Relaxed surfaces of ZrVN (P4/nmm)

Miller indices refer to the conventional cell with roughly a = 3.2 Å, c = 7.4 Å. A slab's termination, or an adsorbate's site, needn't be the most stable one. Unless it was free, the lattice is the bulk crystal's, which may come from another functional.

A (001) slab with N2Zr2 beyond the crystal's formula (4 N, 2 V and 4 Zr atoms), relaxed in r2SCAN:
10
Lattice="3.2278 0 0 0 3.2278 0 0 0 24.7174" pbc="T T F"
N 2.421 2.421 7.484
Zr 0.807 0.807 7.634
N 0.807 0.807 9.74
Zr 2.421 2.421 9.88
V 0.807 0.807 11.779
V 2.421 2.421 12.938
Zr 0.807 0.807 14.837
N 2.421 2.421 14.978
Zr 2.421 2.421 17.084
N 0.807 0.807 17.234

A (001) slab (4 N, 4 V and 4 Zr atoms), relaxed in r2SCAN:
12
Lattice="3.2278 0 0 0 3.2278 0 0 0 27.4797" pbc="T T F"
N 0.807 0.807 7.495
Zr 2.421 2.421 7.665
V 0.807 0.807 9.554
V 2.421 2.421 10.598
Zr 0.807 0.807 12.56
N 2.421 2.421 12.635
N 0.807 0.807 14.845
Zr 2.421 2.421 14.919
V 0.807 0.807 16.882
V 2.421 2.421 17.925
Zr 0.807 0.807 19.815
N 2.421 2.421 19.984

A (001) slab with V2Zr2 beyond the crystal's formula (2 N, 4 V and 4 Zr atoms), relaxed in r2SCAN:
10
Lattice="3.2278 0 0 0 3.2278 0 0 0 27.3008" pbc="T T F"
Zr 2.421 2.421 7.667
V 0.807 0.807 9.357
V 2.421 2.421 10.531
Zr 0.807 0.807 12.504
N 2.421 2.421 12.531
N 0.807 0.807 14.77
Zr 2.421 2.421 14.797
V 0.807 0.807 16.77
V 2.421 2.421 17.944
Zr 0.807 0.807 19.634
